Relaxed crystal structures

FePdSbO5 (Imma), relaxed in r2SCAN+U+rVV10:
{"group": "Imma", "cell": {"a": 7.394, "b": 11.096, "c": 5.249}, "sites": [["Fe", "4e", 0, 0.25, 0.7995], ["Pd", "4a", 0, 0, 0], ["Sb", "4c", 0.25, 0.25, 0.25], ["O", "4e", 0, 0.25, 0.429], ["O", "16j", 0.1725, 0.1371, 0.9831]]}

FePdSbO5 (Cc), relaxed in r2SCAN+U+rVV10:
{"group": "Cc", "cell": {"a": 9.142, "b": 6.046, "c": 7.365, "beta": 112.17}, "sites": [["Fe", "4a", 0.865, -0.0446, 0.29], ["Sb", "4a", 0.1688, 0.0129, 0.1862], ["Pd", "4a", 0.0748, 0.4628, 0.4635], ["O", "4a", 0.1216, 0.3458, 0.2222], ["O", "4a", 0.1284, 0.9147, 0.4134], ["O", "4a", 0.9382, 0.9519, 0.062], ["O", "4a", 0.2485, 0.2804, 0.653], ["O", "4a", 0.8811, 0.368, 0.7995]]}

FePdSbO5 (P-1), relaxed in r2SCAN+U+rVV10:
{"group": "P-1", "cell": {"a": 6.441, "b": 6.148, "c": 9.195, "alpha": 90.19, "beta": 97.04, "gamma": 89.94}, "sites": [["Pd", "1a", 0, 0, 0], ["Pd", "1c", 0, 0.5, 0], ["Pd", "2i", 0.4995, 0.2448, 0.0003], ["Fe", "2i", 0.719, 0.0082, 0.3154], ["Sb", "2i", 0.7187, 0.494, 0.3116], ["Fe", "2i", 0.2188, 0.2437, 0.3223], ["Sb", "2i", 0.2186, 0.7498, 0.3279], ["O", "2i", 0.7007, -0.0013, 0.0841], ["O", "2i", 0.7013, 0.502, 0.0869], ["O", "2i", 0.1874, 0.9902, 0.1879], ["O", "2i", 0.1893, 0.5059, 0.1883], ["O", "2i", 0.9153, 0.2523, 0.3165], ["O", "2i", 0.9102, 0.7459, 0.3235], ["O", "2i", 0.5196, 0.2541, 0.3083], ["O", "2i", 0.5244, 0.7441, 0.3151], ["O", "2i", 0.2508, 0.9932, 0.4662], ["O", "2i", 0.2496, 0.5038, 0.4696]]}

FePdSbO5 (P21), relaxed in r2SCAN+U+rVV10:
{"group": "P2_1", "cell": {"a": 6.458, "b": 6.152, "c": 18.48, "beta": 98.6}, "sites": [["Pd", "2a", 0.9134, -0.0076, 0.0718], ["Pd", "2a", 0.9201, 0.5, 0.0705], ["Pd", "2a", 0.4136, 0.2449, 0.0684], ["Pd", "2a", 0.4143, 0.7488, 0.0682], ["Fe", "2a", 0.6395, 0.0052, 0.226], ["Sb", "2a", 0.6385, 0.4906, 0.2265], ["Fe", "2a", 0.1392, 0.2509, 0.2327], ["Sb", "2a", 0.1393, 0.7429, 0.2363], ["Fe", "2a", 0.2147, 0.5067, 0.4132], ["Sb", "2a", 0.2151, -0.0091, 0.414], ["Fe", "2a", 0.7116, 0.7573, 0.4071], ["Sb", "2a", 0.7118, 0.2407, 0.4077], ["O", "2a", 0.6173, -0.0047, 0.1089], ["O", "2a", 0.6198, 0.4991, 0.1127], ["O", "2a", 0.2102, -0.0042, 0.0342], ["O", "2a", 0.213, 0.4974, 0.0337], ["O", "2a", 0.0975, 0.9879, 0.1686], ["O", "2a", 0.1012, 0.5036, 0.1659], ["O", "2a", 0.8342, 0.2492, 0.229], ["O", "2a", 0.8297, 0.7426, 0.2336], ["O", "2a", 0.4389, 0.2501, 0.2222], ["O", "2a", 0.4438, 0.7417, 0.2267], ["O", "2a", 0.178, 0.9931, 0.3052], ["O", "2a", 0.1772, 0.4995, 0.3046], ["O", "2a", 0.6763, 0.0035, 0.3362], ["O", "2a", 0.6773, 0.4886, 0.3373], ["O", "2a", 0.7462, 0.002, 0.4786], ["O", "2a", 0.7451, 0.4915, 0.477], ["O", "2a", 0.02, 0.2419, 0.4099], ["O", "2a", 0.015, 0.7515, 0.4096], ["O", "2a", 0.4076, 0.2423, 0.4136], ["O", "2a", 0.413, 0.7511, 0.4138]]}

FePdSbO5 (P-1), relaxed in r2SCAN+U+rVV10:
{"group": "P-1", "cell": {"a": 4.592, "b": 5.533, "c": 35.806, "alpha": 90.84, "beta": 85.8, "gamma": 90.12}, "sites": [["Sb", "1a", 0, 0, 0], ["Sb", "1e", 0.5, 0.5, 0], ["Fe", "2i", 0.959, 0.7008, 0.0722], ["Fe", "2i", 0.4593, 0.2009, 0.0722], ["Sb", "2i", 0.9183, 0.4018, 0.1445], ["Sb", "2i", 0.418, 0.9015, 0.1444], ["Fe", "2i", 0.877, 0.1034, 0.2166], ["Fe", "2i", 0.3792, 0.6038, 0.2168], ["Sb", "2i", 0.8395, 0.8062, 0.2888], ["Sb", "2i", 0.3349, 0.2994, 0.2887], ["Fe", "2i", 0.8104, 0.4962, 0.3602], ["Pd", "2i", 0.3323, 0.0073, 0.3654], ["Pd", "2i", 0.293, 0.4985, 0.4169], ["Pd", "2i", 0.7948, 0.9963, 0.4177], ["Pd", "2i", 0.7658, 0.4979, 0.4724], ["Pd", "2i", 0.2648, 0.9985, 0.4723], ["O", "2i", 0.281, 0.2205, 0.022], ["O", "2i", 0.1941, 0.7205, 0.0219], ["O", "2i", 0.6667, 0.4869, 0.0488], ["O", "2i", 0.778, 0.9867, 0.0488], ["O", "2i", 0.2513, 0.9149, 0.0956], ["O", "2i", 0.1405, 0.4151, 0.0957], ["O", "2i", 0.6376, 0.181, 0.1224], ["O", "2i", 0.7238, 0.6808, 0.1224], ["O", "2i", 0.199, 0.6223, 0.1665], ["O", "2i", 0.1128, 0.1226, 0.1664], ["O", "2i", 0.5863, 0.8881, 0.193], ["O", "2i", 0.6949, 0.3881, 0.1932], ["O", "2i", 0.1638, 0.3236, 0.2403], ["O", "2i", 0.0607, 0.8182, 0.2399], ["O", "2i", 0.5658, 0.5751, 0.2674], ["O", "2i", 0.6263, 0.0719, 0.2659], ["O", "2i", 0.0896, 0.045, 0.3097], ["O", "2i", 0.0519, 0.5384, 0.3124], ["O", "2i", 0.5298, 0.2838, 0.3374], ["O", "2i", 0.6202, 0.7757, 0.3389], ["O", "2i", 0.0645, 0.7431, 0.3902], ["O", "2i", 0.0405, 0.2577, 0.3896], ["O", "2i", 0.5345, 0.7454, 0.4448], ["O", "2i", 0.5288, 0.2487, 0.4447], ["O", "2i", -0.0012, 0.25, 0.5]]}

FePdSbO5 (P-1), relaxed in r2SCAN+U+rVV10:
{"group": "P-1", "cell": {"a": 4.532, "b": 5.566, "c": 7.81, "alpha": 103.44, "beta": 89.41, "gamma": 90.29}, "sites": [["Pd", "1a", 0, 0, 0], ["Pd", "1e", 0.5, 0.5, 0], ["Fe", "2i", 0.9682, 0.7888, 0.3474], ["Sb", "2i", 0.5097, 0.286, 0.3261], ["O", "2i", 0.2734, 0.2694, 0.1154], ["O", "2i", 0.7434, 0.5178, 0.2168], ["O", "2i", 0.7656, 0.0072, 0.2216], ["O", "2i", 0.2387, 0.0861, 0.4321], ["O", "2i", 1.2718, 0.596, 0.4477]]}

FePdSbO5 (P21/c), relaxed in r2SCAN+U+rVV10:
{"group": "P2_1/c", "cell": {"a": 5.517, "b": 4.577, "c": 16.189, "beta": 108.46}, "sites": [["Pd", "2a", 0, 0, 0], ["Pd", "2d", 0.5, 0.5, 0], ["Fe", "4e", 0.8465, 0.9747, 0.1749], ["Sb", "4e", 0.328, 0.5091, 0.1627], ["O", "4e", 0.2625, 0.2986, 0.0525], ["O", "4e", 0.5725, 0.711, 0.115], ["O", "4e", 0.0651, 0.8112, 0.1157], ["O", "4e", 0.0741, 0.3148, 0.2086], ["O", "4e", 0.5896, 0.2053, 0.2209]]}

FePdSbO5 (P2/m), relaxed in r2SCAN+U+rVV10:
{"group": "P2/m", "cell": {"a": 6.33, "b": 3.079, "c": 9.343, "beta": 97.21}, "sites": [["Pd", "1a", 0, 0, 0], ["Pd", "1e", 0.5, 0.5, 0], ["Fe", "2m", 0.7152, 0, 0.3015], ["Sb", "2n", 0.2182, 0.5, 0.3315], ["O", "2m", 0.7032, 0, 0.081], ["O", "2m", 0.1879, 0, 0.1902], ["O", "2n", 0.9115, 0.5, 0.3213], ["O", "2n", 0.5196, 0.5, 0.3149], ["O", "2m", 0.2484, 0, 0.4678]]}

FePdSbO5 (P2/m), relaxed in r2SCAN+U+rVV10:
{"group": "P2/m", "cell": {"a": 6.391, "b": 3.079, "c": 46.28, "beta": 91.53}, "sites": [["Pd", "1a", 0, 0, 0], ["Pd", "1e", 0.5, 0.5, 0], ["Pd", "2m", 0.7575, 0, 0.055], ["Pd", "2n", 0.2556, 0.5, 0.0556], ["Pd", "2m", 0.5242, 0, 0.1106], ["Pd", "2n", 0.0273, 0.5, 0.1103], ["Fe", "2m", 0.189, 0, 0.172], ["Fe", "2m", 0.7, 0, 0.2487], ["Fe", "2m", 0.2135, 0, 0.3189], ["Fe", "2m", 0.7279, 0, 0.3921], ["Fe", "2m", 0.2426, 0, 0.4637], ["Sb", "2n", 0.6859, 0.5, 0.1771], ["Sb", "2n", 0.1992, 0.5, 0.2464], ["Sb", "2n", 0.7136, 0.5, 0.3201], ["Sb", "2n", 0.2278, 0.5, 0.3915], ["Sb", "2n", 0.7427, 0.5, 0.4641], ["O", "2m", 0.6927, 0, 0.0122], ["O", "2m", 0.064, 0, 0.0428], ["O", "2m", 0.4474, 0, 0.0682], ["O", "2m", 0.8321, 0, 0.0972], ["O", "2m", 0.2164, 0, 0.1261], ["O", "2m", 0.6713, 0, 0.1495], ["O", "2n", 0.3813, 0.5, 0.1756], ["O", "2n", -0.0113, 0.5, 0.1734], ["O", "2m", 0.6971, 0, 0.2044], ["O", "2m", 0.1915, 0, 0.2185], ["O", "2m", 0.2057, 0, 0.2746], ["O", "2n", 0.5035, 0.5, 0.2472], ["O", "2n", 0.8954, 0.5, 0.2478], ["O", "2m", 0.7078, 0, 0.2922], ["O", "2m", 0.7187, 0, 0.3478], ["O", "2n", 0.0171, 0.5, 0.3195], ["O", "2n", 0.4098, 0.5, 0.3196], ["O", "2m", 0.2228, 0, 0.3636], ["O", "2m", 0.2327, 0, 0.4194], ["O", "2n", 0.5317, 0.5, 0.3918], ["O", "2n", 0.924, 0.5, 0.3917], ["O", "2m", 0.7378, 0, 0.4362], ["O", "2m", 0.7475, 0, 0.4919], ["O", "2n", 0.0464, 0.5, 0.464], ["O", "2n", 0.4388, 0.5, 0.4638]]}

FeSbO4 (Cmmm), relaxed in r2SCAN+U+rVV10:
{"group": "Cmmm", "cell": {"a": 6.436, "b": 6.663, "c": 3.089}, "sites": [["Sb", "2a", 0, 0, 0], ["Fe", "2c", 0.5, 0, 0.5], ["O", "4g", 0.3032, 0, 0], ["O", "4j", 0, 0.193, 0.5]]}

FePdSbO5 (P-1), relaxed in r2SCAN+U+rVV10:
{"group": "P-1", "cell": {"a": 4.58, "b": 5.533, "c": 21.662, "alpha": 88.14, "beta": 83.05, "gamma": 90.18}, "sites": [["Sb", "1a", 0, 0, 0], ["Sb", "1e", 0.5, 0.5, 0], ["Fe", "2i", 0.9316, 0.68, 0.1201], ["Fe", "2i", 0.4332, 0.1802, 0.1203], ["Sb", "2i", 0.8663, 0.361, 0.2401], ["Sb", "2i", 0.3621, 0.854, 0.24], ["Fe", "2i", 0.8116, 0.0288, 0.3585], ["Pd", "2i", 0.3299, 0.5383, 0.3676], ["Pd", "2i", 0.2715, 0.0121, 0.4534], ["Pd", "2i", 0.7739, 0.5093, 0.4549], ["O", "2i", 0.2711, 0.2148, 0.0368], ["O", "2i", 0.1873, 0.7152, 0.0368], ["O", "2i", 0.6509, 0.4712, 0.0807], ["O", "2i", 0.757, 0.9711, 0.081], ["O", "2i", 0.2083, 0.8933, 0.1595], ["O", "2i", 0.107, 0.3882, 0.1589], ["O", "2i", 0.6018, 0.1358, 0.2044], ["O", "2i", 0.6611, 0.633, 0.2019], ["O", "2i", 0.1075, 0.594, 0.275], ["O", "2i", 0.0709, 0.0865, 0.2793], ["O", "2i", 0.5383, 0.8236, 0.3209], ["O", "2i", 0.628, 0.3148, 0.3234], ["O", "2i", 0.0535, 0.2661, 0.4089], ["O", "2i", 0.0272, 0.7811, 0.4078], ["O", "2i", 0.5061, 0.2464, 0.5002]]}

FePdSbO5 (P2/m), relaxed in r2SCAN+U+rVV10:
{"group": "P2/m", "cell": {"a": 6.363, "b": 3.077, "c": 18.772, "beta": 98.37}, "sites": [["Fe", "2m", 0.1355, 0, 0.2217], ["Fe", "2m", 0.2856, 0, 0.5853], ["Pd", "2m", 0.4138, 0, 0.0698], ["Pd", "2n", 0.082, 0.5, 0.9322], ["Sb", "2n", 0.2107, 0.5, 0.4065], ["Sb", "2n", 0.362, 0.5, 0.7647], ["O", "2m", 0.1201, 0, 0.1085], ["O", "2m", 0.1777, 0, 0.3373], ["O", "2m", 0.2437, 0, 0.4767], ["O", "2m", 0.2872, 0, 0.9662], ["O", "2m", 0.3265, 0, 0.6966], ["O", "2m", 0.3996, 0, 0.834], ["O", "2n", 0.0621, 0.5, 0.774], ["O", "2n", 0.0912, 0.5, 0.5883], ["O", "2n", 0.3315, 0.5, 0.231], ["O", "2n", 0.4837, 0.5, 0.5909]]}
